Relaxed structures: I-42m V3S(100) on I41/amd HfSiO4(110)

2 cells of V3S(100) on 3 of HfSiO4(110), with [001] along [1-10]; the film is strained by +2.5% and −4.7% in the plane and +1.6% along its normal. The learned potential PET-MAD placed the film on the substrate, for up to three pairs of terminations. DFT then relaxed up to 6 Å on each side of the interface, with the rest of the substrate held and the rest of the film rigid, and the same atoms of each slab alone.

The interface (24 Hf, 96 O, 24 S, 24 Si and 72 V atoms), relaxed in r2SCAN+rVV10:
240
Lattice="-7.7998 5.0152 0 -0.9373 -10.0304 0 0 0 46.08" pbc="T T F"
O -2.282 -8.952 6.691
O -1.862 -6.105 6.675
O -4.569 -3.937 6.691
O -4.15 -1.09 6.675
O -6.857 1.078 6.691
O -6.438 3.926 6.675
Si -2.08 -7.524 7.472
Si -4.368 -2.509 7.472
Si -6.655 2.507 7.472
Hf -5.983 -5.017 7.734
Hf -0.47 -5.017 7.734
Hf -2.758 -0.002 7.734
O -3.43 -7.818 8.425
O -0.745 -7.216 8.442
O -5.717 -2.802 8.425
O -3.033 -2.201 8.442
O -8.005 2.213 8.425
O -5.32 2.815 8.442
O -4.552 -5.437 9.129
O -7.42 -4.588 9.119
O -1.907 -4.588 9.119
O -6.839 -0.422 9.129
O -1.327 -0.422 9.129
O -4.195 0.427 9.119
Hf -7.125 -2.506 9.941
Hf -1.613 -2.506 9.941
Hf -3.9 2.509 9.941
Si -3.226 -5.014 9.973
Si -5.513 0.001 9.973
Si -0.001 0.001 9.973
O -1.069 -8.669 10.83
O -3.089 -6.378 10.825
O -3.356 -3.654 10.83
O -5.377 -1.362 10.825
O -5.644 1.361 10.83
O -7.664 3.653 10.825
O -5.844 -6.38 11.421
O -6.117 -3.652 11.418
O -0.605 -3.652 11.418
O -8.132 -1.365 11.421
O -2.619 -1.365 11.421
O -2.892 1.363 11.418
Hf -2.081 -7.523 12.283
Si -5.981 -5.015 12.283
Si -0.469 -5.015 12.283
Hf -4.369 -2.508 12.283
Si -2.756 0 12.283
Hf -6.656 2.508 12.283
O -7.285 -5.457 13.141
O -1.773 -5.457 13.141
O -4.677 -4.574 13.141
O -4.06 -0.442 13.141
O -6.964 0.442 13.141
O -1.452 0.442 13.141
O -3.533 -7.081 13.743
O -8.429 -2.949 13.743
O -2.916 -2.949 13.743
O -5.821 -2.066 13.743
O -0.308 -2.066 13.743
O -5.204 2.066 13.743
Hf -3.225 -5.015 14.601
Si -7.125 -2.508 14.601
Si -1.612 -2.508 14.601
Hf -5.512 0 14.601
Hf 0 0 14.601
Si -3.9 2.508 14.601
O -4.976 -6.153 15.459
O -6.985 -3.877 15.459
O -1.473 -3.877 15.459
O -7.264 -1.138 15.459
O -1.752 -1.138 15.459
O -3.761 1.138 15.459
O -1.942 -8.893 16.061
O -2.22 -6.153 16.061
O -4.229 -3.877 16.061
O -4.508 -1.138 16.061
O -6.517 1.138 16.061
O -6.795 3.877 16.061
Si -2.081 -7.523 16.919
Hf -5.981 -5.015 16.919
Hf -0.469 -5.015 16.919
Si -4.369 -2.508 16.919
Hf -2.756 0 16.919
Si -6.656 2.508 16.919
O -3.385 -7.965 17.777
O -0.777 -7.081 17.777
O -5.673 -2.949 17.777
O -3.064 -2.066 17.777
O -7.96 2.066 17.777
O -5.352 2.949 17.777
O -4.529 -5.457 18.38
O -7.433 -4.574 18.38
O -1.921 -4.574 18.38
O -6.816 -0.442 18.38
O -1.304 -0.442 18.38
O -4.208 0.442 18.38
Si -3.225 -5.015 19.238
Hf -7.125 -2.508 19.238
Hf -1.612 -2.508 19.238
Si -5.512 0 19.238
Si 0 0 19.238
Hf -3.9 2.508 19.238
O -1.09 -8.667 20.099
O -3.1 -6.386 20.09
O -3.359 -3.649 20.097
O -5.35 -1.366 20.101
O -5.657 1.37 20.097
O -7.664 3.658 20.113
O -5.856 -6.37 20.703
O -6.12 -3.652 20.683
O -0.609 -3.639 20.726
O -8.119 -1.356 20.668
O -2.601 -1.362 20.71
O -2.907 1.356 20.719
Hf -2.107 -7.517 21.537
Si -5.999 -5.004 21.562
Hf -4.337 -2.516 21.568
Si -8.247 -0.009 21.559
Si -2.748 -0.007 21.579
Hf -6.667 2.51 21.578
O -1.774 -5.5 22.369
O -4.683 -4.555 22.41
O -6.942 0.42 22.429
O -7.268 -5.427 22.476
O -4.018 -0.476 22.47
O -1.486 0.447 22.482
O -2.806 -2.995 23.023
O -8.479 -2.887 22.962
O -5.833 -2.144 22.962
O -5.195 2.125 22.979
O -3.52 -7.117 23.079
O -0.247 -2.085 23.14
Hf -3.229 -5.017 23.785
Si -7.169 -2.489 23.809
Si -4.881 -7.453 23.926
Hf -5.436 0.013 23.885
Hf -0.053 -0.005 23.887
Si -1.531 -2.657 24.03
O -1.172 -4.165 24.613
O -7.076 -1.119 24.725
O -4.902 -6.053 24.757
O -7.283 -3.774 24.806
O -1.653 -1.227 24.875
O -4.037 1.269 24.87
V -7.333 0.317 26.093
V -3.204 -1.905 26.179
V -2.299 -4.336 26.313
V -5.984 -2.091 26.292
S -2.016 -6.788 26.449
S -7.03 2.626 26.468
V -4.314 -5.787 26.703
V -8.267 -3.636 26.669
V -0.867 -0.635 26.752
V -4.807 1.802 26.881
S -3.127 0.198 27.083
S -5.971 -4.264 27.181
V -5.2 -0.704 27.737
V -1.237 -3.109 27.84
V -8.02 -0.837 27.781
V -3.999 -3.251 27.873
V -2.988 -8.135 28.114
V -7.212 -5.916 28.147
V -6.548 1.453 28.582
S -5.011 -7.001 28.738
V -2.692 -5.536 28.656
S -1.182 -9.503 28.842
V -6.623 -2.872 28.901
V -2.597 -1.028 28.888
S -0.716 -4.513 29.618
V -5.062 -4.882 29.652
S -4.597 -1.929 29.659
V -4.2 0.895 29.705
V -1.165 -7.381 29.793
V -0.254 -1.616 29.772
V -6.568 -0.72 30.242
V -2.649 -3.274 30.265
V -3.632 -6.987 30.698
V -1.694 0.519 30.75
V -5.594 2.984 30.689
V -7.535 -4.507 30.751
V -1.415 -5.57 31.609
S -3.678 -4.819 31.609
V -5.315 -3.062 31.609
S -7.578 -2.312 31.609
S -1.652 -1.678 31.618
V -3.914 -0.926 31.608
S -5.552 0.829 31.618
V -7.814 1.581 31.608
V -1.77 -8.188 32.469
V -5.67 -5.681 32.469
V -3.559 1.69 32.469
V -7.459 4.197 32.469
V -2.666 -3.252 32.997
V -6.566 -0.744 32.997
V -3.146 -6.08 33.487
V -7.045 -3.572 33.487
V -2.187 -0.417 33.492
V -6.087 2.09 33.492
S -0.716 -4.505 33.637
S -4.616 -1.998 33.637
S -1.184 -9.516 34.352
S -5.084 -7.008 34.352
V -0.779 -6.686 34.466
V -4.679 -4.179 34.466
V -0.66 -2.326 34.463
V -4.56 0.181 34.463
V -3.138 -8.262 34.973
V -7.038 -5.755 34.973
V -2.208 -4.576 35.453
V -6.108 -2.068 35.453
V -3.124 -1.932 35.453
V -7.024 0.576 35.453
V -0.966 -0.522 36.349
V -4.866 1.986 36.349
S -2.098 -6.744 36.405
V -4.365 -5.979 36.352
S -5.998 -4.237 36.405
V -8.265 -3.472 36.352
S -3.233 0.24 36.395
S -7.133 2.748 36.395
V -1.303 -3.259 37.109
V -4.025 -3.245 37.11
V -5.203 -0.751 37.109
V -7.925 -0.738 37.11
V -3.138 -8.269 37.758
V -7.038 -5.761 37.758
V -2.651 -5.332 38.153
V -6.551 -2.824 38.153
V -2.673 -1.167 38.15
V -6.573 1.341 38.15
S -1.191 -9.526 38.54
S -5.091 -7.019 38.54
V -1.028 -7.085 38.794
V -4.927 -4.578 38.794
V -0.412 -1.931 38.798
V -4.312 0.576 38.798
S -0.711 -4.511 39.283
S -4.61 -2.003 39.283
V -2.659 -3.255 39.458
V -6.559 -0.748 39.458

The strained slab of I-42m V3S(100) alone (24 S and 72 V atoms), relaxed in r2SCAN+rVV10:
96
Lattice="-7.7998 5.0152 0 -0.9373 -10.0304 0 0 0 26.88" pbc="T T F"
V -2.18 -4.603 6.782
V -6.082 -2.095 6.782
V -3.166 -2.121 6.777
V -7.067 0.388 6.776
S -2.265 -6.869 7.225
S -6.164 -4.361 7.226
S -3.076 0.145 7.219
S -6.976 2.653 7.219
V -4.419 -5.887 7.59
V -8.319 -3.379 7.59
V -0.922 -0.839 7.585
V -4.822 1.669 7.585
V -4.112 -3.422 8.28
V -1.23 -3.296 8.277
V -8.012 -0.915 8.28
V -5.131 -0.789 8.277
V -3.143 -8.377 8.823
V -7.042 -5.869 8.823
V -2.741 -5.603 9.286
V -6.64 -3.096 9.286
V -2.601 -1.115 9.281
V -6.501 1.393 9.281
S -1.194 -9.634 9.46
S -5.094 -7.126 9.46
S -0.721 -4.61 10.193
S -4.621 -2.102 10.192
V -1.16 -7.475 10.359
V -5.06 -4.968 10.359
V -0.289 -1.76 10.361
V -4.189 0.747 10.361
V -2.672 -3.359 10.827
V -6.572 -0.851 10.827
V -3.644 -7.113 11.34
V -7.543 -4.605 11.34
V -1.702 0.388 11.341
V -5.601 2.896 11.341
V -1.422 -5.682 12.211
S -3.685 -4.932 12.211
V -5.322 -3.175 12.211
S -7.585 -2.424 12.211
S -1.659 -1.791 12.22
V -3.921 -1.038 12.21
S -5.559 0.717 12.22
V -7.821 1.469 12.21
V -1.777 -8.3 13.07
V -5.677 -5.793 13.07
V -3.566 1.578 13.071
V -7.466 4.085 13.071
V -2.673 -3.364 13.599
V -6.573 -0.856 13.599
V -3.152 -6.192 14.089
V -7.052 -3.685 14.089
V -2.194 -0.53 14.094
V -6.094 1.978 14.094
S -0.723 -4.617 14.239
S -4.623 -2.11 14.239
S -1.192 -9.628 14.954
S -5.091 -7.12 14.954
V -0.786 -6.798 15.068
V -4.686 -4.291 15.068
V -0.667 -2.439 15.065
V -4.567 0.069 15.065
V -3.145 -8.375 15.575
V -7.045 -5.867 15.575
V -2.215 -4.688 16.054
V -6.115 -2.18 16.054
V -3.131 -2.044 16.055
V -7.031 0.464 16.055
S -2.105 -6.856 17.006
V -4.372 -6.092 16.954
S -6.005 -4.349 17.006
V -8.272 -3.584 16.954
V -0.973 -0.634 16.951
S -3.24 0.128 16.996
V -4.873 1.874 16.951
S -7.14 2.636 16.996
V -4.032 -3.357 17.712
V -1.31 -3.371 17.711
V -5.21 -0.863 17.711
V -7.932 -0.85 17.712
V -3.145 -8.381 18.36
V -7.045 -5.873 18.36
V -2.658 -5.444 18.755
V -6.558 -2.936 18.755
V -2.68 -1.279 18.752
V -6.58 1.229 18.752
S -1.198 -9.638 19.141
S -5.098 -7.131 19.141
V -1.034 -7.197 19.396
V -4.934 -4.69 19.396
V -0.419 -2.043 19.4
V -4.319 0.464 19.4
S -0.717 -4.623 19.885
S -4.617 -2.116 19.885
V -2.666 -3.368 20.06
V -6.566 -0.86 20.06

The interface (24 Hf, 96 O, 24 S, 24 Si and 72 V atoms), relaxed in r2SCAN+rVV10:
240
Lattice="-7.7998 5.0152 0 -0.9373 -10.0304 0 0 0 46.08" pbc="T T F"
O -2.282 -8.952 6.783
O -1.862 -6.105 6.767
O -4.569 -3.937 6.783
O -4.15 -1.09 6.767
O -6.857 1.078 6.783
O -6.438 3.926 6.767
Si -2.08 -7.524 7.564
Si -4.368 -2.509 7.564
Si -6.655 2.507 7.564
Hf -5.983 -5.017 7.825
Hf -0.47 -5.017 7.825
Hf -2.758 -0.002 7.825
O -3.43 -7.818 8.516
O -0.745 -7.216 8.534
O -5.717 -2.802 8.516
O -3.033 -2.201 8.534
O -8.005 2.213 8.516
O -5.32 2.815 8.534
O -4.552 -5.437 9.221
O -7.42 -4.588 9.21
O -1.907 -4.588 9.21
O -6.839 -0.422 9.221
O -1.327 -0.422 9.221
O -4.195 0.427 9.21
Hf -7.125 -2.506 10.032
Hf -1.613 -2.506 10.032
Hf -3.9 2.509 10.032
Si -3.226 -5.014 10.065
Si -5.513 0.001 10.065
Si -0.001 0.001 10.065
O -1.069 -8.669 10.922
O -3.089 -6.378 10.917
O -3.356 -3.654 10.922
O -5.377 -1.362 10.917
O -5.644 1.361 10.922
O -7.664 3.653 10.917
O -5.844 -6.38 11.513
O -6.117 -3.652 11.51
O -0.605 -3.652 11.51
O -8.132 -1.365 11.513
O -2.619 -1.365 11.513
O -2.892 1.363 11.51
Hf -2.081 -7.523 12.375
Si -5.981 -5.015 12.375
Si -0.469 -5.015 12.375
Hf -4.369 -2.508 12.375
Si -2.756 0 12.375
Hf -6.656 2.508 12.375
O -7.285 -5.457 13.233
O -1.773 -5.457 13.233
O -4.677 -4.574 13.233
O -4.06 -0.442 13.233
O -6.964 0.442 13.233
O -1.452 0.442 13.233
O -3.533 -7.081 13.835
O -8.429 -2.949 13.835
O -2.916 -2.949 13.835
O -5.821 -2.066 13.835
O -0.308 -2.066 13.835
O -5.204 2.066 13.835
Hf -3.225 -5.015 14.693
Si -7.125 -2.508 14.693
Si -1.612 -2.508 14.693
Hf -5.512 0 14.693
Hf 0 0 14.693
Si -3.9 2.508 14.693
O -4.976 -6.153 15.551
O -6.985 -3.877 15.551
O -1.473 -3.877 15.551
O -7.264 -1.138 15.551
O -1.752 -1.138 15.551
O -3.761 1.138 15.551
O -1.942 -8.893 16.153
O -2.22 -6.153 16.153
O -4.229 -3.877 16.153
O -4.508 -1.138 16.153
O -6.517 1.138 16.153
O -6.795 3.877 16.153
Si -2.081 -7.523 17.011
Hf -5.981 -5.015 17.011
Hf -0.469 -5.015 17.011
Si -4.369 -2.508 17.011
Hf -2.756 0 17.011
Si -6.656 2.508 17.011
O -3.385 -7.965 17.869
O -0.777 -7.081 17.869
O -5.673 -2.949 17.869
O -3.064 -2.066 17.869
O -7.96 2.066 17.869
O -5.352 2.949 17.869
O -4.529 -5.457 18.471
O -7.433 -4.574 18.471
O -1.921 -4.574 18.471
O -6.816 -0.442 18.471
O -1.304 -0.442 18.471
O -4.208 0.442 18.471
Si -3.225 -5.015 19.329
Hf -7.125 -2.508 19.329
Hf -1.612 -2.508 19.329
Si -5.512 0 19.329
Si 0 0 19.329
Hf -3.9 2.508 19.329
O -7.662 3.62 20.143
O -1.084 -8.664 20.211
O -3.082 -6.387 20.188
O -3.349 -3.648 20.187
O -5.353 -1.361 20.187
O -5.679 1.369 20.165
O -5.79 -6.385 20.78
O -6.091 -3.657 20.759
O -0.621 -3.657 20.82
O -8.138 -1.379 20.84
O -2.589 -1.346 20.806
O -2.919 1.39 20.862
Si -5.966 -5.017 21.634
Hf -4.338 -2.517 21.639
Hf -6.672 2.5 21.623
Hf -2.118 -7.501 21.695
Si -0.525 -5.024 21.694
Si -2.731 0.006 21.692
O -7.356 -5.483 22.332
O -1.871 -5.461 22.49
O -4.689 -4.558 22.538
O -1.42 0.488 22.525
O -3.984 -0.498 22.592
O -7.082 0.43 22.638
O -5.878 -1.987 22.922
O -5.122 1.869 22.855
O -2.918 -2.871 23.168
O -0.238 -2.077 23.179
O -0.732 -7.81 23.275
O -3.603 -7.022 23.423
Hf -8.671 -5.026 23.939
Si -7.043 -2.545 23.906
Hf -5.51 -0.045 23.904
Si -1.582 -2.465 24.029
Si -4.103 2.462 23.982
Hf -3.207 -4.886 24.055
O -6.753 -4.067 24.309
O -5.973 -6.467 24.71
O -1.448 -3.919 24.762
O -1.656 -1.031 24.782
O -6.853 -1.357 25.021
O -4.124 1.152 24.972
V -2.148 -7.488 25.913
V -5.98 -4.818 25.977
S -3.848 -5.878 26.369
V -1.616 0.063 26.44
V -5.424 2.666 26.433
V -1.709 -4.446 26.642
S -8.123 -3.695 26.554
V -5.776 -1.889 26.706
S -3.606 -1.119 27.125
S -7.464 1.75 27.083
V -4.056 -3.712 27.284
V -3.172 1.878 27.328
V -8.115 -1.455 27.38
V -7.103 4.247 27.437
V -5.608 0.302 27.84
V -1.638 -2.206 27.966
V -5.465 -6.08 28.288
V -1.643 -8.609 28.439
V -2.634 -6.097 28.384
V -6.541 -3.555 28.379
S -6.528 -1.356 29.135
S -2.643 -3.897 29.162
V -2.96 0.058 29.195
V -8.154 0.4 29.166
V -4.253 -2.125 29.266
S -4.532 1.819 29.266
V -6.806 2.543 29.273
S -0.616 -0.713 29.371
V -4.648 -4.696 30.05
V -3.47 -7.383 30.122
V -0.738 -7.225 30.086
V -7.338 -4.879 30.12
V -1.673 -2.312 30.596
V -5.552 0.206 30.587
V -2.096 -5.09 31.086
V -6.011 -2.575 31.086
V -5.056 3.07 31.12
S -3.593 -1.021 31.241
V -1.194 0.546 31.162
S -7.508 1.468 31.24
S -4.06 -6.036 31.957
S -7.96 -3.528 31.957
V -3.649 -3.19 32.095
V -7.549 -0.683 32.095
V -3.539 1.142 32.093
V -7.439 3.65 32.093
V -2.111 -7.287 32.598
V -6.011 -4.779 32.598
V -1.15 -3.553 33.116
V -5.05 -1.045 33.116
V -2.133 -1.004 33.117
V -6.033 1.504 33.117
V -4.759 -7.105 33.981
S -1.096 -5.721 33.99
V -3.359 -4.969 33.98
V -8.659 -4.598 33.981
S -4.996 -3.214 33.99
V -7.259 -2.462 33.98
S -2.185 1.168 33.981
S -6.085 3.676 33.981
V -2.994 -2.346 34.83
V -0.286 -2.207 34.829
V -6.894 0.161 34.83
V -4.186 0.3 34.829
V -2.108 -7.297 35.383
V -6.008 -4.789 35.383
V -1.628 -4.449 35.823
V -5.528 -1.942 35.823
V -1.654 -0.108 35.812
V -5.554 2.4 35.812
S -4.053 -6.037 35.973
S -7.953 -3.53 35.973
S -3.591 -1.017 36.724
S -7.491 1.491 36.724
V -3.969 -3.816 36.859
V -7.869 -1.308 36.859
V -3.215 1.766 36.852
V -7.115 4.274 36.852
V -1.644 -2.273 37.387
V -5.544 0.235 37.387
V -1.591 -8.63 37.843
V -5.491 -6.122 37.843
V -2.625 -5.961 37.846
V -6.525 -3.454 37.846
V -0.461 -4.727 38.549
V -4.361 -2.219 38.549
V -2.8 0.167 38.549
V -6.7 2.674 38.549
S -2.603 -3.761 38.957
S -6.502 -1.254 38.957
S -0.668 -0.805 38.958
S -4.568 1.703 38.958
V -3.423 -7.307 39.368
V -0.794 -7.274 39.373
V -7.323 -4.799 39.368
V -4.694 -4.767 39.373

The strained slab of I-42m V3S(100) alone (24 S and 72 V atoms), relaxed in r2SCAN+rVV10:
96
Lattice="-7.7998 5.0152 0 -0.9373 -10.0304 0 0 0 26.88" pbc="T T F"
V -2.295 -7.354 6.803
V -6.195 -4.846 6.803
S -4.262 -6.143 6.979
S -8.162 -3.635 6.979
V -1.675 0.189 7.284
V -5.574 2.697 7.283
V -1.882 -4.634 7.484
V -5.783 -2.127 7.484
S -3.788 -0.758 7.717
S -7.688 1.751 7.717
V -4.289 -4.005 8.067
V -8.189 -1.497 8.067
V -3.365 1.738 8.071
V -7.265 4.245 8.071
V -1.911 -2.207 8.562
V -5.811 0.3 8.562
V -1.766 -8.601 9.085
V -5.666 -6.094 9.085
V -2.848 -6.111 9.093
V -6.748 -3.603 9.093
S -2.83 -3.898 9.833
S -6.73 -1.39 9.833
V -0.541 -4.629 9.866
V -4.441 -2.121 9.866
V -3.133 0.012 9.945
V -7.032 2.519 9.945
S -0.832 -0.732 9.971
S -4.732 1.776 9.971
V -3.655 -7.425 10.794
V -0.939 -7.228 10.784
V -7.555 -4.918 10.795
V -4.839 -4.721 10.784
V -1.863 -2.317 11.263
V -5.763 0.19 11.263
V -2.298 -5.108 11.759
V -6.198 -2.601 11.759
V -1.375 0.517 11.814
V -5.275 3.024 11.814
S -3.806 -1.065 11.929
S -7.706 1.442 11.929
S -4.254 -6.067 12.642
S -8.154 -3.56 12.642
V -3.844 -3.222 12.781
V -7.744 -0.714 12.781
V -3.734 1.11 12.778
V -7.634 3.618 12.778
V -2.305 -7.318 13.283
V -6.205 -4.811 13.283
V -1.344 -3.585 13.802
V -5.244 -1.077 13.802
V -2.328 -1.036 13.803
V -6.228 1.472 13.803
V -1.054 -9.644 14.667
V -4.954 -7.137 14.667
S -1.291 -5.753 14.676
V -3.553 -5.001 14.666
S -5.191 -3.245 14.676
V -7.453 -2.493 14.666
S -2.38 1.137 14.666
S -6.28 3.644 14.666
V -3.188 -2.378 15.515
V -0.481 -2.239 15.514
V -7.088 0.13 15.515
V -4.381 0.269 15.514
V -2.302 -7.329 16.069
V -6.202 -4.821 16.069
V -1.822 -4.481 16.509
V -5.722 -1.973 16.509
V -1.848 -0.139 16.497
V -5.748 2.368 16.497
S -4.247 -6.069 16.658
S -8.147 -3.561 16.658
S -3.785 -1.048 17.409
S -7.685 1.46 17.409
V -4.164 -3.847 17.545
V -8.063 -1.34 17.545
V -3.409 1.735 17.537
V -7.309 4.242 17.537
V -1.839 -2.305 18.072
V -5.738 0.203 18.072
V -1.786 -8.661 18.529
V -5.685 -6.154 18.529
V -2.819 -5.993 18.531
V -6.719 -3.485 18.531
V -0.655 -4.758 19.234
V -4.555 -2.251 19.234
V -2.995 0.135 19.235
V -6.895 2.643 19.235
S -2.797 -3.793 19.642
S -6.697 -1.285 19.642
S -0.863 -0.837 19.643
S -4.763 1.671 19.643
V -3.618 -7.338 20.053
V -0.988 -7.306 20.059
V -7.518 -4.831 20.053
V -4.888 -4.798 20.059

The interface (24 Hf, 96 O, 24 S, 24 Si and 72 V atoms), relaxed in r2SCAN+rVV10:
240
Lattice="-7.7998 5.0152 0 -0.9373 -10.0304 0 0 0 46.08" pbc="T T F"
O -2.282 -8.952 6.58
O -1.862 -6.105 6.564
O -4.569 -3.937 6.58
O -4.15 -1.09 6.564
O -6.857 1.078 6.58
O -6.438 3.926 6.564
Si -2.08 -7.524 7.361
Si -4.368 -2.509 7.361
Si -6.655 2.507 7.361
Hf -5.983 -5.017 7.622
Hf -0.47 -5.017 7.622
Hf -2.758 -0.002 7.622
O -3.43 -7.818 8.313
O -0.745 -7.216 8.331
O -5.717 -2.802 8.313
O -3.033 -2.201 8.331
O -8.005 2.213 8.313
O -5.32 2.815 8.331
O -4.552 -5.437 9.018
O -7.42 -4.588 9.007
O -1.907 -4.588 9.007
O -6.839 -0.422 9.018
O -1.327 -0.422 9.018
O -4.195 0.427 9.007
Hf -7.125 -2.506 9.829
Hf -1.613 -2.506 9.829
Hf -3.9 2.509 9.829
Si -3.226 -5.014 9.862
Si -5.513 0.001 9.862
Si -0.001 0.001 9.862
O -1.069 -8.669 10.719
O -3.089 -6.378 10.714
O -3.356 -3.654 10.719
O -5.377 -1.362 10.714
O -5.644 1.361 10.719
O -7.664 3.653 10.714
O -5.844 -6.38 11.31
O -6.117 -3.652 11.307
O -0.605 -3.652 11.307
O -8.132 -1.365 11.31
O -2.619 -1.365 11.31
O -2.892 1.363 11.307
Hf -2.081 -7.523 12.172
Si -5.981 -5.015 12.172
Si -0.469 -5.015 12.172
Hf -4.369 -2.508 12.172
Si -2.756 0 12.172
Hf -6.656 2.508 12.172
O -7.285 -5.457 13.03
O -1.773 -5.457 13.03
O -4.677 -4.574 13.03
O -4.06 -0.442 13.03
O -6.964 0.442 13.03
O -1.452 0.442 13.03
O -3.533 -7.081 13.632
O -8.429 -2.949 13.632
O -2.916 -2.949 13.632
O -5.821 -2.066 13.632
O -0.308 -2.066 13.632
O -5.204 2.066 13.632
Hf -3.225 -5.015 14.49
Si -7.125 -2.508 14.49
Si -1.612 -2.508 14.49
Hf -5.512 0 14.49
Hf 0 0 14.49
Si -3.9 2.508 14.49
O -4.976 -6.153 15.348
O -6.985 -3.877 15.348
O -1.473 -3.877 15.348
O -7.264 -1.138 15.348
O -1.752 -1.138 15.348
O -3.761 1.138 15.348
O -1.942 -8.893 15.95
O -2.22 -6.153 15.95
O -4.229 -3.877 15.95
O -4.508 -1.138 15.95
O -6.517 1.138 15.95
O -6.795 3.877 15.95
Si -2.081 -7.523 16.808
Hf -5.981 -5.015 16.808
Hf -0.469 -5.015 16.808
Si -4.369 -2.508 16.808
Hf -2.756 0 16.808
Si -6.656 2.508 16.808
O -3.385 -7.965 17.666
O -0.777 -7.081 17.666
O -5.673 -2.949 17.666
O -3.064 -2.066 17.666
O -7.96 2.066 17.666
O -5.352 2.949 17.666
O -4.529 -5.457 18.269
O -7.433 -4.574 18.269
O -1.921 -4.574 18.269
O -6.816 -0.442 18.269
O -1.304 -0.442 18.269
O -4.208 0.442 18.269
Si -3.225 -5.015 19.126
Hf -7.125 -2.508 19.126
Hf -1.612 -2.508 19.126
Si -5.512 0 19.126
Si 0 0 19.126
Hf -3.9 2.508 19.126
O -1.07 -8.663 19.968
O -3.082 -6.387 19.963
O -3.376 -3.663 20.007
O -5.375 -1.381 19.975
O -5.649 1.379 19.981
O -7.657 3.664 20.007
O -2.856 1.315 20.54
O -5.843 -6.371 20.64
O -6.145 -3.645 20.64
O -0.623 -3.627 20.594
O -2.596 -1.397 20.601
O -8.146 -1.331 20.557
Hf -2.065 -7.528 21.382
Si -8.264 0.02 21.447
Si -2.745 -0.024 21.449
Si -6.006 -5.009 21.508
Hf -4.367 -2.498 21.471
Hf -6.677 2.51 21.48
O -4.109 -0.459 22.223
O -6.917 0.461 22.235
O -7.281 -5.462 22.413
O -1.73 -5.42 22.361
O -4.707 -4.542 22.381
O -1.49 0.4 22.382
O -3.553 -7.114 22.692
O -8.427 -2.925 22.788
O -2.933 -2.854 23.006
O -0.305 -2.166 23.017
O -5.805 -2.074 22.992
O -5.234 2.081 22.965
Hf -3.263 -5.049 23.742
Si -7.223 -2.389 23.741
Hf -5.506 0 23.732
Si -3.793 2.378 23.659
Hf -0.935 -9.958 23.84
Si -1.616 -2.525 23.927
O -3.657 0.911 24.345
O -7.411 -0.903 24.377
O -4.586 -6.371 24.62
O -7.331 -3.618 24.764
O -1.823 -3.854 24.896
O -1.434 -1.227 24.938
S -2.308 -7.94 25.959
S -6.577 -5.672 26.153
V -3.5 -3.288 26.302
V -7.32 -0.624 26.253
V -3.628 0.663 26.262
V -7.652 3.281 26.342
V -4.375 -6.113 26.573
V -8.095 -4.008 26.655
V -1.071 -4.004 26.946
V -4.957 -1.356 27.069
V -2.199 -1.181 27.082
V -6.099 1.265 27.114
V -5.342 -4.101 27.701
V -1.357 -6.593 27.804
S -6.948 -2.32 27.8
S -3.025 -4.869 27.895
S -4.153 2.09 28.046
V -2.905 -8.716 28.123
S -0.282 -0.427 28.211
V -6.746 -6.238 28.313
V -3.119 -2.652 28.78
V -7.008 -0.11 28.879
V -4.092 -0.12 28.919
V -8.019 2.367 28.859
V -4.081 -6.34 29.373
V -7.954 -3.771 29.364
V -1.71 -4.831 29.779
V -5.636 -2.335 29.773
S -2.078 -7.518 29.975
S -5.931 -4.908 29.983
V -1.644 -0.527 29.984
V -5.514 1.971 29.95
S -1.717 -2.703 30.726
S -5.602 -0.195 30.752
V -6.977 4.03 30.833
V -3.979 -4.134 30.89
V -7.918 -1.615 30.881
V -3.085 1.506 30.884
V -3.608 -1.353 31.366
V -7.508 1.155 31.366
V -1.534 -8.955 31.885
V -5.434 -6.447 31.885
V -2.707 -6.285 31.884
V -6.606 -3.777 31.884
V -2.335 -3.687 32.748
V -0.973 -1.526 32.749
V -6.235 -1.18 32.748
S -2.595 0.221 32.749
V -4.873 0.981 32.749
S -6.495 2.729 32.749
S -0.712 -5.433 32.758
S -4.612 -2.926 32.758
V -3.575 -7.64 33.609
V -7.475 -5.133 33.609
V -4.568 -5.096 33.609
V -8.468 -2.588 33.609
V -3.601 -1.35 34.137
V -7.501 1.158 34.137
V -1.246 0.15 34.582
V -5.146 2.657 34.582
V -2.103 -5.588 34.688
V -6.003 -3.08 34.688
S -1.514 -2.422 34.761
S -5.414 0.086 34.761
V -3.467 -3.472 35.404
V -7.367 -0.965 35.404
S -2.262 -7.803 35.529
S -6.162 -5.295 35.529
V -3.484 0.952 35.832
V -7.384 3.46 35.832
V -4.202 -6.502 36.154
V -8.102 -3.994 36.154
V -0.912 -3.922 36.493
V -4.812 -1.415 36.493
V -2.085 -1.229 36.674
V -5.985 1.278 36.674
S -2.921 -4.852 37.116
S -6.82 -2.345 37.116
V -1.321 -6.573 37.284
V -5.221 -4.065 37.284
V -2.771 -8.688 37.777
V -6.671 -6.18 37.777
S -0.18 -0.395 37.936
S -4.08 2.113 37.936
V -3.02 -2.783 38.221
V -6.92 -0.275 38.221
V -4.032 -0.19 38.373
V -7.932 2.318 38.373
V -3.924 -6.038 38.742
V -7.824 -3.53 38.742
V -1.417 -4.841 39.001
V -5.317 -2.333 39.001
V -2.005 -1.017 39.32
V -5.905 1.491 39.32
S -1.916 -7.221 39.528
S -5.816 -4.714 39.528
